Relaxed surfaces of CoNi7Si8 (P-1)

Miller indices refer to the conventional cell with roughly a = 7.6 Å, b = 7.6 Å, c = 8.3 Å, alpha = 114.4°, beta = 114.4°, gamma = 95.2°. A slab's termination, or an adsorbate's site, needn't be the most stable one. Unless it was free, the lattice is the bulk crystal's, which may come from another functional.

A (001) slab (4 Co, 28 Ni and 32 Si atoms), relaxed in PBEsol:
64
Lattice="7.5481 0 0 -0.6347 7.5308 0 0 0 25.6278" pbc="T T F"
Si 5.186 0.97 7.099
Ni 4.17 3.011 7.115
Si 1.088 4.708 7.1
Si 4.282 5.263 7.092
Ni 0.115 6.746 7.138
Ni 2.972 0.672 7.167
Si 0.865 1.451 7.171
Ni 6.393 4.431 7.198
Co 6.778 0.766 8.648
Si 2.759 2.272 8.72
Si 5.747 2.865 8.706
Ni 0.48 3.081 8.685
Ni 2.71 4.512 8.689
Si 6.154 6.07 8.676
Si 1.706 6.643 8.684
Ni 3.948 6.851 8.713
Si 5.244 0.932 10.321
Si 0.726 1.504 10.302
Ni 6.43 4.451 10.33
Si 1.133 4.65 10.331
Si 4.217 5.254 10.338
Ni 2.98 0.669 10.356
Co 4.208 3.021 10.393
Ni 0.106 6.789 10.362
Ni 6.815 0.739 12.01
Si 2.687 2.244 11.973
Si 5.787 2.869 11.983
Ni 0.482 3.085 11.979
Ni 2.715 4.51 12.011
Si 6.139 6.006 11.991
Si 1.704 6.629 11.99
Ni 3.954 6.86 11.982
Ni 2.961 0.669 13.645
Si 5.21 0.9 13.638
Si 0.775 1.523 13.637
Ni 4.2 3.019 13.617
Ni 6.433 4.444 13.648
Si 1.128 4.66 13.645
Ni 0.099 6.789 13.618
Si 4.227 5.285 13.655
Co 2.707 4.508 15.235
Ni 6.809 0.74 15.266
Si 2.697 2.275 15.289
Si 5.781 2.879 15.297
Ni 0.484 3.078 15.298
Si 6.188 6.025 15.325
Si 1.671 6.597 15.307
Ni 3.935 6.86 15.272
Ni 2.966 0.678 16.915
Si 5.209 0.886 16.944
Ni 4.205 3.017 16.939
Ni 6.435 4.448 16.943
Si 1.167 4.664 16.922
Si 4.156 5.256 16.907
Si 0.76 1.459 16.952
Co 0.136 6.763 16.98
Ni 0.522 3.098 18.43
Ni 6.799 0.783 18.49
Si 2.632 2.266 18.536
Si 5.827 2.821 18.528
Ni 2.744 4.518 18.513
Si 6.05 6.078 18.457
Si 1.729 6.559 18.529
Ni 3.943 6.857 18.461

A (010) slab (4 Co, 28 Ni and 32 Si atoms), relaxed in PBEsol:
64
Lattice="7.5481 0 0 3.4561 7.6145 0 0 0 27.5839" pbc="T T F"
Ni 7.585 1.95 7.366
Si 5.916 0.263 7.625
Si 1.893 0.978 7.722
Ni 4.011 1.299 8.036
Ni 2.357 3.234 8.316
Si 4.655 3.454 8.433
Si 9.6 5.519 8.681
Ni 3.691 7.314 8.699
Si 7.644 3.718 8.824
Si 5.293 5.744 9.123
Co 6.154 1.934 9.239
Ni 7.496 5.953 9.538
Ni 2.372 0.361 9.93
Si 4.597 0.581 10.135
Ni 3.569 4.545 10.242
Si 2.117 2.624 10.448
Si 7.695 0.896 10.601
Ni 9.662 6.657 10.737
Si 5.115 2.966 10.974
Ni 7.423 3.127 11.128
Ni 5.786 5.202 11.481
Si 8.056 5.306 11.671
Co 3.56 1.596 11.961
Si 5.514 7.414 12.086
Si 3.595 5.619 12.223
Ni 2.079 3.788 12.397
Si 5.149 0.117 12.603
Ni 7.387 0.22 12.794
Ni 5.786 2.337 13.166
Si 8.033 2.435 13.324
Ni 7.04 6.364 13.539
Si 5.523 4.562 13.693
Si 3.579 2.723 13.891
Ni 2.061 0.921 14.045
Si 8.617 4.85 14.259
Ni 3.315 4.948 14.418
Ni 9.262 7.065 14.79
Si 3.952 7.168 14.98
Ni 7.022 3.497 15.187
Si 5.506 1.666 15.361
Si 7.043 7.486 15.498
Co 5.542 5.689 15.623
Si 1.045 1.979 15.912
Ni 3.316 2.083 16.103
Ni 9.227 4.158 16.456
Si 3.986 4.319 16.61
Ni 6.987 0.628 16.847
Si 8.954 6.389 16.983
Si 6.984 4.661 17.136
Ni 5.533 2.74 17.342
Si 4.504 6.704 17.449
Ni 6.729 6.924 17.654
Ni 1.606 1.332 18.046
Co 2.948 5.351 18.345
Si 3.808 1.542 18.461
Si 9.005 3.567 18.76
Si 7.049 1.766 18.903
Ni 8.867 7.586 18.885
Si 4.446 3.831 19.151
Ni 6.744 4.051 19.268
Ni 5.09 5.986 19.548
Si 7.208 6.307 19.862
Si 10.734 7.022 19.959
Ni 9.064 5.335 20.218

A (100) slab (4 Co, 28 Ni and 32 Si atoms), relaxed in PBEsol:
64
Lattice="7.5575 0 0 -3.4628 7.6115 0 0 0 27.5475" pbc="T T F"
Ni -3.133 7.502 7.364
Si 6.233 1.593 7.562
Si 2.201 0.815 7.814
Ni 4.351 0.512 8.015
Ni -0.763 6.198 8.267
Si 1.511 5.965 8.38
Ni 0.521 2.139 8.675
Si -1.078 3.928 8.684
Si 4.558 5.764 8.838
Si 2.121 3.71 9.154
Ni 3 7.545 9.245
Ni 4.354 3.573 9.556
Co 2.691 1.542 9.938
Si 4.887 1.344 10.073
Ni 0.408 5.001 10.255
Si -1.102 6.885 10.38
Si 0.509 0.974 10.611
Ni -1.025 2.816 10.736
Si 2.03 6.466 10.984
Co 4.293 6.359 11.098
Ni 2.66 4.244 11.459
Si 4.939 4.221 11.667
Ni 3.884 0.244 11.92
Si 2.371 2.077 12.077
Si 0.454 3.884 12.202
Ni -1.048 5.729 12.386
Si 5.471 1.781 12.579
Ni 0.155 1.672 12.795
Ni 2.639 7.176 13.151
Si -2.684 7.042 13.263
Ni 3.911 3.153 13.544
Si 2.382 4.942 13.642
Si 0.443 6.745 13.905
Ni 2.377 0.923 14.004
Si -2.049 4.646 14.284
Ni 0.186 4.511 14.397
Ni 6.133 2.404 14.753
Si 0.817 2.295 14.969
Ni 3.873 5.958 15.161
Si 5.834 0.192 15.346
Si 3.917 1.999 15.471
Ni 2.403 3.832 15.628
Si -2.114 7.466 15.88
Ni 0.165 7.443 16.089
Co -1.468 5.329 16.449
Si 0.795 5.221 16.564
Ni -0.245 1.26 16.812
Si 5.778 3.102 16.937
Si 3.927 4.803 17.167
Ni 2.417 6.686 17.293
Si 1.401 2.732 17.475
Co 3.597 2.534 17.61
Ni 1.934 0.503 17.991
Ni -0.175 4.143 18.302
Si 4.167 0.366 18.393
Si -1.733 5.924 18.709
Si 7.365 0.148 18.864
Ni 5.766 1.937 18.873
Si 1.314 5.723 19.167
Ni 3.588 5.49 19.281
Ni 1.936 3.564 19.533
Si 4.087 3.261 19.733
Si 0.055 2.483 19.986
Ni -1.6 4.185 20.184

A (01-1) slab (4 Co, 28 Ni and 32 Si atoms), relaxed in PBEsol with the first 23 atoms held:
64
Lattice="7.5481 0 0 -3.4573 7.6136 0 0 0 26.9094" pbc="T T F"
Co 0.75 2.522 11.227
Si -0.732 4.322 11.376
Si -2.705 6.123 11.555
Ni 6.809 0.347 11.701
Si 2.308 4.041 11.885
Ni 4.571 3.926 12.116
Ni 2.975 1.836 12.48
Si 5.228 1.719 12.651
Ni 0.738 5.409 12.883
Si -0.768 7.225 13.004
Si 0.761 1.421 13.171
Ni -0.742 3.239 13.354
Si 2.334 6.913 13.556
Ni -2.965 6.813 13.755
Ni 2.963 4.691 14.097
Si 5.212 4.591 14.296
Ni 4.198 0.651 14.498
Si 2.695 2.469 14.681
Si 0.767 4.279 14.848
Ni -0.739 6.095 14.969
Si 5.776 2.172 15.201
Ni 0.481 2.054 15.372
Ni 2.976 7.578 15.736
Si 6.034 2.758 7.354
Ni 0.874 2.717 7.494
Si 1.805 0.689 7.687
Ni 7.016 0.745 7.671
Ni 4.856 4.526 8.089
Si 3.258 6.15 8.066
Si 4.811 0.363 8.271
Ni 3.394 2.171 8.444
Si -1.012 5.984 8.414
Ni 1.145 5.769 8.888
Ni -0.492 3.777 9.238
Si 1.796 3.581 9.364
Ni -2.671 7.18 9.543
Si 6.831 1.509 9.751
Si 4.819 3.302 9.926
Co 3.335 5.104 10.107
Si 2.292 1.16 10.266
Ni 4.572 1.068 10.494
Ni -0.501 6.556 10.82
Si 1.766 6.456 10.996
Si -2.278 7.498 15.995
Ni 4.178 3.537 16.154
Si 2.685 5.39 16.285
Si 0.685 7.182 16.474
Co 2.699 1.446 16.708
Si -1.776 5.031 16.806
Ni 0.457 4.907 16.988
Ni -1.167 2.793 17.303
Si 1.06 2.67 17.717
Co 4.242 6.372 17.694
Si 6.097 0.488 17.962
Si 4.259 2.455 18.241
Ni 2.624 4.231 18.196
Si 1.659 0.313 18.505
Ni 3.934 0.125 18.625
Ni -1.162 5.72 18.932
Si 0.988 5.508 19.205
Ni -0.07 1.528 19.325
Si 4.341 4.904 19.449
Si -1.112 3.51 19.583
Ni 2.802 6.597 19.647

A (-111) slab (6 Co, 42 Ni and 48 Si atoms), relaxed in PBEsol:
96
Lattice="8.6444 0 0 0.0085 10.2229 0 0 0 26.4488" pbc="T T F"
Si 3.028 9.327 7.172
Si 3.033 4.187 7.261
Ni 0.994 0.104 7.368
Ni 1.012 5.23 7.383
Si 8.069 1.752 7.749
Ni 1.547 2.612 7.719
Si 8.13 6.911 7.744
Ni 1.594 7.739 7.72
Si 6.364 3.434 8.065
Si 6.411 8.554 8.072
Ni 4.239 2.504 8.191
Ni 4.254 7.691 8.154
Co 4.675 4.971 8.612
Ni 4.695 10.132 8.556
Si 2.637 0.975 8.721
Si 2.697 6.112 8.713
Co 7.333 0.047 9.197
Si 0.693 4.094 9.205
Ni 7.337 5.17 9.163
Si 0.674 9.206 9.194
Si 5.673 1.544 9.739
Si 5.624 6.666 9.706
Ni 7.713 2.579 9.908
Ni 7.676 7.701 9.923
Si 3.85 3.502 10.162
Si 3.833 8.623 10.16
Ni 1.746 2.49 10.367
Ni 1.744 7.618 10.358
Ni 2.22 5.086 10.777
Ni 2.226 10.191 10.795
Si 0.102 0.857 10.911
Si 0.115 6.004 10.897
Si 6.92 4.232 11.275
Si 6.933 9.378 11.295
Ni 4.805 0.04 11.391
Ni 4.815 5.154 11.38
Ni 5.328 2.59 11.814
Ni 5.331 7.714 11.787
Si 3.224 1.652 11.96
Si 3.215 6.759 11.97
Ni 7.948 2.528 12.438
Si 1.392 3.525 12.37
Ni 7.936 7.634 12.446
Si 1.352 8.641 12.365
Si 6.295 0.959 13.044
Ni 8.348 5.067 12.96
Si 6.278 6.085 13.032
Co 8.339 10.183 12.964
Si 4.442 4.164 13.405
Si 4.467 9.262 13.417
Ni 2.388 0.057 13.489
Co 2.406 5.163 13.485
Ni 2.788 2.595 14.011
Ni 2.809 7.712 14.003
Si 0.7 1.599 14.079
Si 0.749 6.705 14.084
Si 7.512 3.472 14.489
Si 7.53 8.588 14.479
Ni 5.408 2.534 14.635
Ni 5.413 7.632 14.662
Ni 5.931 5.083 15.058
Ni 5.93 10.192 15.068
Si 3.816 0.891 15.174
Si 3.811 5.969 15.154
Si 1.99 4.267 15.538
Si 1.986 9.342 15.551
Ni 8.516 0.037 15.672
Ni 8.518 5.155 15.654
Ni 0.346 2.633 16.082
Ni 0.356 7.729 16.091
Si 6.886 1.621 16.287
Si 6.911 6.723 16.289
Ni 3.023 2.544 16.54
Ni 3.069 7.646 16.526
Si 5.063 3.579 16.71
Si 5.12 8.68 16.743
Si 1.398 1.029 17.243
Co 3.403 5.076 17.252
Si 1.426 6.14 17.255
Ni 3.408 10.176 17.286
Si 8.099 4.149 17.728
Si 8.047 9.234 17.736
Co 6.061 0.152 17.837
Ni 6.05 5.215 17.893
Ni 6.497 2.619 18.258
Ni 6.491 7.655 18.295
Si 4.372 1.689 18.383
Si 4.334 6.792 18.377
Ni 0.545 2.512 18.73
Si 2.667 3.371 18.7
Ni 0.506 7.607 18.729
Si 2.614 8.435 18.705
Ni 1.098 5.02 19.081
Ni 1.089 10.116 19.065
Si 7.703 0.936 19.188
Si 7.717 6.019 19.277

A (1-11) slab (6 Co, 42 Ni and 48 Si atoms), relaxed in PBEsol:
96
Lattice="8.643 0 0 -0.0079 10.2229 0 0 0 26.4936" pbc="T T F"
Si 3.785 3.484 7.219
Si 3.797 8.588 7.202
Ni 5.812 2.46 7.401
Ni 5.804 7.543 7.386
Si 7.364 0.791 7.736
Ni 5.234 5.055 7.725
Ni 5.251 10.166 7.731
Si 7.342 5.853 7.801
Si 0.491 4.304 8.104
Si 0.436 9.384 8.076
Ni 2.605 0.01 8.197
Co 2.619 5.108 8.217
Ni 2.132 2.64 8.587
Ni 2.116 7.79 8.574
Si 4.175 1.581 8.744
Si 4.145 6.692 8.746
Ni 8.169 2.509 9.192
Si 6.202 3.625 9.205
Ni 8.166 7.624 9.211
Si 6.146 8.681 9.199
Si 1.21 6.076 9.725
Si 1.197 0.976 9.761
Co 7.821 5.088 9.946
Ni 7.766 10.198 9.909
Si 3.011 4.165 10.164
Si 3.009 9.269 10.189
Ni 5.096 0.065 10.352
Ni 5.091 5.18 10.362
Ni 4.647 2.59 10.81
Ni 4.656 7.716 10.824
Si 6.755 6.756 10.914
Si 6.74 1.644 10.953
Si 8.56 3.453 11.295
Si 8.551 8.588 11.329
Ni 2.025 2.526 11.395
Ni 2.012 7.634 11.398
Ni 1.51 5.085 11.825
Ni 1.533 10.193 11.839
Si 3.633 0.915 11.989
Si 3.617 6.034 11.959
Si 5.48 4.188 12.366
Si 5.481 9.335 12.399
Co 7.567 0.042 12.491
Ni 7.571 5.152 12.498
Ni 7.136 2.616 12.991
Ni 7.126 7.718 12.977
Si 0.552 1.596 13.061
Si 0.574 6.724 13.072
Si 2.398 3.516 13.421
Si 2.42 8.644 13.433
Ni 4.49 2.521 13.517
Ni 4.479 7.624 13.503
Ni 4.044 5.087 13.996
Co 4.048 10.198 14.003
Si 6.134 0.905 14.095
Si 6.135 6.051 14.127
Si 7.999 4.205 14.535
Si 7.982 9.325 14.504
Ni 1.439 0.047 14.654
Ni 1.462 5.154 14.668
Ni 0.96 2.605 15.096
Ni 0.947 7.714 15.098
Si 3.064 1.652 15.164
Si 3.055 6.786 15.198
Si 4.875 8.596 15.54
Si 4.86 3.483 15.579
Ni 6.959 2.523 15.67
Ni 6.969 7.65 15.684
Ni 6.524 5.06 16.132
Ni 6.519 10.175 16.141
Si 8.607 0.971 16.305
Si 8.604 6.074 16.329
Co 3.794 5.151 16.547
Ni 3.849 0.041 16.585
Si 1.775 9.263 16.732
Si 1.762 4.163 16.768
Si 5.469 1.559 17.295
Ni 3.449 2.616 17.282
Si 5.413 6.615 17.289
Ni 3.446 7.73 17.301
Si 7.47 3.547 17.747
Si 7.44 8.659 17.75
Ni 0.856 2.45 17.919
Ni 0.84 7.6 17.906
Ni 0.375 0.006 18.297
Co 0.353 5.132 18.276
Si 2.536 0.856 18.418
Si 2.481 5.936 18.389
Si 4.273 4.386 18.693
Ni 6.364 0.073 18.763
Ni 6.381 5.185 18.768
Si 4.251 9.449 18.757
Ni 5.811 2.697 19.108
Ni 5.803 7.779 19.093
Si 7.819 1.652 19.291
Si 7.83 6.756 19.275

A (10-1) slab (4 Co, 28 Ni and 32 Si atoms), relaxed in PBEsol with the first 24 atoms held:
64
Lattice="7.5575 0 0 3.4608 7.612 0 0 0 27.5801" pbc="T T F"
Ni 2.657 0.047 11.502
Si 4.904 0.104 11.676
Ni 3.884 4.074 11.898
Si 2.373 2.253 12.061
Si 0.445 0.454 12.246
Ni 9.968 6.239 12.38
Si 5.471 2.544 12.622
Ni 7.722 2.67 12.783
Ni 6.125 4.763 13.146
Si 8.376 4.889 13.307
Ni 3.879 1.194 13.549
Si 5.845 6.979 13.683
Si 3.916 5.18 13.868
Ni 2.406 3.359 14.031
Si 8.943 7.329 14.253
Ni 3.633 7.386 14.427
Co 6.115 1.902 14.783
Si 8.34 1.996 14.958
Ni 7.352 5.939 15.184
Si 5.847 4.085 15.317
Si 3.946 2.306 15.535
Ni 2.401 0.501 15.642
Si 8.926 4.416 15.865
Ni 3.624 4.534 16.05
Ni 7.873 4.418 7.376
Si 6.246 2.701 7.61
Si 2.202 3.513 7.747
Ni 4.347 3.75 8.044
Co 2.68 5.704 8.295
Si 4.911 5.937 8.387
Si 6.504 0.335 8.672
Ni 8.115 2.162 8.689
Si 8.038 6.173 8.865
Si 2.15 0.573 9.147
Ni 6.462 4.411 9.243
Ni 4.361 0.785 9.54
Ni 2.701 2.81 9.914
Si 4.929 2.983 10.106
Ni 3.903 6.953 10.278
Si 2.353 5.106 10.379
Si 8.036 3.343 10.606
Ni 6.528 1.47 10.744
Si 5.498 5.461 10.99
Co 7.756 5.549 11.138
Ni 9.555 6.58 16.455
Si 4.295 6.708 16.59
Ni 7.325 3.048 16.817
Si 5.776 1.221 16.932
Si 7.348 7.097 17.178
Ni 5.873 5.19 17.288
Si 1.387 1.567 17.498
Co 3.583 1.73 17.652
Ni 1.935 3.801 17.986
Ni 7.362 0.142 18.315
Si 4.163 3.915 18.364
Si 9.293 5.97 18.758
Ni 5.761 2.348 18.882
Si 7.368 4.142 18.874
Si 4.777 6.161 19.167
Ni 7.05 6.41 19.283
Ni 1.931 0.712 19.548
Si 4.084 1.025 19.768
Si 7.609 1.808 19.996
Ni 5.959 0.112 20.214

A (01-2) slab (6 Co, 42 Ni and 48 Si atoms), relaxed in PBEsol:
96
Lattice="7.5481 0 0 -2.8226 13.0912 0 0 0 25.7431" pbc="T T F"
Si -0.25 8.488 7.444
Ni -2.019 12.052 7.471
Si 3.134 8.067 7.605
Ni 5.26 7.715 7.864
Si 2.384 10.394 7.951
Ni 0.136 10.692 7.952
Si 6.697 0.268 8.121
Si 5.399 9.949 8.101
Ni 4.828 3.719 8.28
Si -0.239 13.02 8.26
Ni -0.071 6.464 8.425
Ni 1.847 12.513 8.582
Si 1.765 2.159 8.765
Ni -0.487 2.408 8.841
Si 4.822 1.633 9.031
Si 3.296 5.148 8.963
Co 1.433 8.488 8.951
Si 6.55 4.597 9.248
Co 3.974 11.309 9.274
Ni 1.218 4.312 9.437
Ni 0.776 0.273 9.826
Ni 3.616 7.273 9.801
Si 5.874 6.984 9.879
Si -0.083 9.91 10.022
Si 1.439 6.506 10.066
Ni 3.353 3.092 10.154
Ni 5.233 9.196 10.328
Si 2.965 9.486 10.281
Ni 0.137 12.132 10.55
Si 2.382 11.933 10.738
Ni 4.852 5.148 10.817
Si 6.801 1.726 10.939
Si -2.045 11.388 10.985
Si 2.304 1.245 11.206
Ni -0.074 7.976 11.186
Ni 4.564 1.037 11.301
Ni -0.489 3.919 11.511
Si 1.776 3.741 11.672
Si 3.324 6.585 11.928
Ni 1.389 10.08 11.854
Si 4.826 3.218 12
Ni 3.99 12.867 12.047
Si -1.12 6.075 12.229
Ni 1.125 5.914 12.314
Ni 3.59 8.815 12.474
Si -1.732 8.662 12.581
Co 0.749 1.917 12.706
Si -0.15 11.593 12.76
Co 3.342 4.676 13.037
Si 1.418 8.091 12.983
Si 3 11.023 13.162
Ni -2.322 10.87 13.27
Ni 2.966 0.68 13.429
Si 5.211 0.518 13.514
Si 6.813 3.376 13.744
Ni 4.826 6.818 13.696
Si 0.767 0.009 13.815
Ni -0.121 9.604 13.889
Si 2.315 2.853 14.072
Ni 4.58 2.674 14.232
Ni -0.474 5.556 14.442
Si 1.787 5.349 14.537
Ni 1.342 11.708 14.557
Si 4.838 4.867 14.804
Si 3.313 8.297 14.758
Ni 6.786 1.445 14.926
Si -1.114 7.752 15.005
Ni 1.131 7.552 15.193
Ni 3.583 10.489 15.415
Si -1.697 10.199 15.462
Ni 0.738 3.501 15.589
Si 2.652 0.088 15.677
Si 1.351 9.775 15.721
Ni 3.314 6.32 15.917
Ni -2.348 12.411 15.942
Si 2.942 12.701 15.864
Ni 2.873 2.281 16.306
Si 5.089 1.996 16.495
Co 4.842 8.375 16.469
Si -0.731 4.961 16.712
Si 0.795 1.446 16.78
Co -0.164 11.196 16.792
Ni 4.578 4.185 16.902
Si 2.325 4.434 16.978
Ni -0.579 7.172 17.161
Ni 4.162 0.13 17.318
Ni 6.811 2.874 17.463
Si 1.507 6.665 17.483
Si 4.941 6.326 17.622
Si 3.417 9.735 17.642
Ni 1.132 8.993 17.791
Si -1.116 9.291 17.792
Ni 3.556 11.969 17.879
Si -1.866 11.617 18.138
Ni 3.287 7.632 18.272
Si 1.518 11.197 18.299

A (110) slab (6 Co, 42 Ni and 48 Si atoms), relaxed in PBEsol:
96
Lattice="8.3621 0 0 0.0099 11.1207 0 0 0 25.7409" pbc="T T F"
Si 8.149 0.781 7.176
Si 4.003 2.052 7.16
Si 8.239 6.193 7.192
Si 3.997 7.549 7.16
Ni 5.956 0.999 7.408
Ni 1.807 1.753 7.373
Ni 6.012 6.566 7.415
Ni 1.793 7.337 7.408
Ni 3.066 3.701 8.426
Si 4.996 4.874 8.428
Ni 3.071 9.259 8.421
Ni 7.234 10.176 8.409
Si 0.754 3.36 8.461
Co 7.272 4.628 8.472
Si 0.778 8.98 8.493
Si 4.954 10.48 8.493
Si 2.636 0.395 8.92
Si 6.832 2.401 8.921
Si 2.657 5.943 8.894
Si 6.842 7.94 8.943
Co 0.391 1.044 9.376
Ni 4.571 1.71 9.423
Ni 0.388 6.644 9.437
Ni 4.576 7.265 9.413
Ni 5.704 3.829 10.42
Ni 1.519 4.511 10.362
Ni 5.756 9.379 10.426
Ni 1.578 10.082 10.42
Si 3.405 3.211 10.622
Si 7.589 5.128 10.615
Si 3.439 8.763 10.621
Si 7.637 10.703 10.598
Si 0.913 2.368 11.048
Si 5.092 0.369 11.103
Si 5.12 5.984 11.142
Si 0.953 7.963 11.1
Ni 2.773 6.575 11.233
Ni 2.766 1.045 11.258
Ni 6.947 1.73 11.264
Ni 6.984 7.31 11.286
Ni 8.223 3.813 12.388
Ni 4.042 4.499 12.4
Ni 8.205 9.396 12.401
Co 4.024 10.043 12.371
Si 1.777 5.065 12.644
Si 5.961 3.249 12.673
Si 5.924 8.81 12.702
Si 1.794 10.642 12.67
Si 3.554 7.853 13.039
Si 7.691 0.477 13.097
Si 3.508 2.293 13.068
Si 7.685 6.021 13.07
Ni 5.426 1.043 13.341
Ni 1.273 7.267 13.34
Ni 1.245 1.729 13.352
Co 5.454 6.62 13.37
Ni 2.522 3.813 14.477
Ni 6.702 4.498 14.483
Ni 2.495 9.353 14.455
Ni 6.705 10.088 14.508
Si 4.376 5.174 14.638
Si 0.164 8.7 14.641
Si 4.359 10.679 14.599
Si 0.194 3.174 14.693
Si 1.88 0.414 15.126
Si 6.063 2.331 15.119
Si 1.841 5.96 15.143
Si 6.039 7.9 15.12
Ni 3.764 1.714 15.321
Ni 7.901 6.581 15.321
Ni 3.722 7.284 15.315
Ni 7.95 1.031 15.379
Ni 4.897 3.833 16.318
Ni 4.903 9.398 16.328
Ni 0.728 10.019 16.304
Co 0.716 4.498 16.365
Si 2.636 3.141 16.82
Si 6.833 5.147 16.821
Si 2.637 8.723 16.797
Si 6.822 10.72 16.847
Si 4.524 6.183 17.248
Si 0.338 7.683 17.248
Si 4.473 0.668 17.313
Co 2.197 0.915 17.269
Ni 6.403 1.841 17.315
Si 0.352 2.182 17.28
Ni 2.244 6.487 17.332
Ni 6.408 7.405 17.32
Ni 3.513 4.543 18.333
Ni 7.685 9.326 18.333
Ni 3.467 10.097 18.325
Ni 7.662 3.789 18.368
Si 1.239 10.47 18.549
Si 5.465 3.49 18.581
Si 1.32 4.761 18.565
Si 5.481 9.114 18.58

A (02-1) slab (6 Co, 42 Ni and 48 Si atoms), relaxed in PBEsol:
96
Lattice="7.5481 0 0 -0.0013 13.2357 0 0 0 24.6094" pbc="T T F"
Si 6.576 1.019 7.093
Si 6.957 4.083 7.083
Si 6.579 7.552 7.077
Si 6.895 10.728 7.087
Si 2.06 10.78 7.648
Si 2.416 0.835 7.679
Si 2.049 4.129 7.672
Si 2.423 7.445 7.674
Co 0.732 2.271 7.817
Ni 0.676 6.026 7.779
Ni 0.718 8.897 7.823
Ni 0.662 12.641 7.788
Ni 4.595 4.135 7.933
Ni 4.566 10.74 7.928
Ni 4.575 0.813 8.051
Ni 4.581 7.466 8.063
Ni 2.982 2.569 9.211
Ni 2.969 5.706 9.174
Ni 2.957 9.187 9.186
Ni 2.978 12.327 9.19
Ni 6.859 4.15 9.335
Co 6.848 10.755 9.316
Ni 6.79 0.81 9.38
Si 5.245 2.515 9.378
Si 5.228 5.756 9.404
Ni 6.794 7.441 9.375
Si 5.236 9.159 9.431
Si 5.246 12.343 9.401
Si 0.786 2.464 10.014
Si 0.794 5.811 10.03
Si 0.76 9.117 10.046
Si 0.777 12.392 10.026
Si 2.718 0.811 10.711
Si 2.731 7.466 10.715
Si 2.695 4.147 10.831
Si 2.716 10.741 10.816
Si 5.791 0.812 11.426
Si 5.776 4.142 11.42
Si 5.776 7.466 11.43
Si 5.774 10.738 11.383
Ni 4.206 2.46 11.542
Co 4.208 9.085 11.549
Ni 0.51 0.836 11.622
Ni 0.491 4.121 11.623
Ni 4.207 5.811 11.587
Ni 0.499 7.45 11.624
Ni 4.201 12.417 11.597
Ni 0.495 10.758 11.654
Ni 2.711 0.82 13.012
Ni 6.417 2.478 12.955
Ni 6.413 5.787 12.986
Ni 2.705 7.426 13.023
Ni 6.421 9.116 12.986
Ni 6.402 12.401 12.987
Co 2.704 4.152 13.061
Ni 2.707 10.777 13.067
Si 1.138 2.499 13.227
Si 1.136 5.771 13.179
Si 1.136 9.094 13.19
Si 1.121 12.425 13.184
Si 4.196 2.495 13.793
Si 4.217 9.089 13.778
Si 4.181 5.771 13.895
Si 4.194 12.426 13.899
Si 6.135 0.845 14.583
Si 6.153 4.12 14.563
Si 6.118 7.426 14.58
Si 6.126 10.773 14.596
Si 1.667 0.894 15.208
Si 1.676 4.078 15.178
Ni 0.119 5.796 15.234
Si 1.685 7.481 15.205
Si 1.667 10.722 15.231
Ni 0.122 12.427 15.229
Co 0.064 2.481 15.293
Ni 0.053 9.087 15.274
Ni 3.934 0.91 15.419
Ni 3.955 4.05 15.424
Ni 3.943 7.53 15.435
Ni 3.931 10.668 15.399
Ni 2.331 5.771 16.546
Ni 2.337 12.424 16.558
Ni 2.347 2.497 16.681
Ni 2.317 9.102 16.676
Ni 6.25 0.595 16.822
Ni 6.194 4.34 16.787
Ni 6.236 7.211 16.83
Co 6.18 10.966 16.792
Si 4.49 5.792 16.935
Si 4.863 9.107 16.937
Si 4.496 12.402 16.93
Si 4.852 2.456 16.961
Si 0.017 2.509 17.523
Si 0.333 5.684 17.533
Si 7.503 9.154 17.526
Si 0.336 12.218 17.516

A (11-2) slab (6 Co, 42 Ni and 48 Si atoms), relaxed in PBEsol with the first 40 atoms held:
96
Lattice="8.3618 0 0 -0.0071 11.1207 0 0 0 26.419" pbc="T T F"
Ni 6.677 3.815 11.071
Ni 2.499 4.511 11.064
Ni 6.684 9.384 11.055
Ni 2.5 10.074 11.059
Si 0.597 3.247 11.318
Si 4.789 5.08 11.297
Si 4.776 10.647 11.326
Si 0.605 8.788 11.357
Si 7.228 0.438 11.784
Si 3.033 2.32 11.763
Si 7.245 6.036 11.772
Si 3.011 7.855 11.765
Ni 1.142 1.044 11.999
Ni 5.316 1.722 11.997
Co 1.134 6.613 12.008
Ni 5.321 7.29 12.012
Ni 4.054 3.825 13.105
Ni 8.227 4.503 13.102
Ni 4.041 9.378 13.09
Co 8.228 10.055 13.094
Si 6.337 3.227 13.339
Si 2.141 5.109 13.317
Si 6.352 8.813 13.336
Si 2.118 10.632 13.329
Si 0.396 7.88 13.744
Si 4.58 0.467 13.804
Si 0.411 2.3 13.783
Si 4.587 6.021 13.775
Ni 6.871 1.036 14.038
Ni 2.692 1.732 14.031
Ni 6.863 6.594 14.042
Ni 2.679 7.284 14.046
Ni 1.45 3.819 15.101
Ni 5.628 4.509 15.104
Ni 1.436 9.371 15.116
Ni 5.62 10.067 15.109
Si 7.91 10.636 15.342
Si 3.733 3.223 15.402
Si 7.904 5.082 15.371
Si 3.718 8.803 15.364
Ni 3.351 3.895 7.224
Ni 7.524 4.462 7.231
Si 5.616 3.111 7.314
Si 1.392 5.2 7.265
Si 8.125 2.27 7.678
Si 3.988 6.047 7.69
Si 4.02 0.845 7.757
Si 8.208 7.541 7.757
Co 6.231 1.072 8.071
Ni 1.999 1.795 8.099
Ni 6.197 6.588 8.081
Ni 2.066 7.257 8.088
Co 5.071 4.506 9.041
Ni 0.867 3.824 9.075
Si 3.187 8.877 9.142
Ni 0.85 9.243 9.098
Ni 5.017 10.22 9.084
Si 7.361 10.577 9.093
Si 3.184 3.231 9.336
Si 7.305 5.119 9.333
Si 1.397 0.297 9.609
Si 5.564 8.044 9.614
Si 5.598 2.328 9.737
Si 1.391 6.014 9.779
Ni 7.953 1.698 9.986
Ni 3.76 6.625 9.987
Ni 3.659 1.038 10.069
Ni 7.831 7.304 10.06
Si 2.028 0.427 15.758
Si 6.136 2.265 15.809
Si 1.979 5.971 15.854
Si 6.161 7.854 15.882
Ni 0.087 1.689 16.012
Ni 4.229 6.584 16.044
Ni 0.137 7.314 16.01
Co 4.27 1.036 16.083
Ni 7.32 3.749 16.999
Ni 7.284 9.367 17.112
Ni 3.146 10.106 17.092
Co 3.01 4.465 17.179
Si 5.451 5.04 17.29
Si 1.223 3.081 17.421
Si 5.386 10.651 17.42
Si 1.172 8.94 17.453
Si 7.861 0.382 17.915
Ni 1.77 0.943 17.897
Si 3.663 2.308 17.866
Si 7.775 6.171 17.923
Si 3.632 8.093 17.881
Ni 5.985 1.745 18.035
Ni 1.72 6.717 17.993
Ni 5.708 7.13 18.056
Ni 0.612 4.585 18.863
Si 3.652 5.876 18.883
Ni 4.815 3.865 19.006
Si 7.055 3.389 19.26
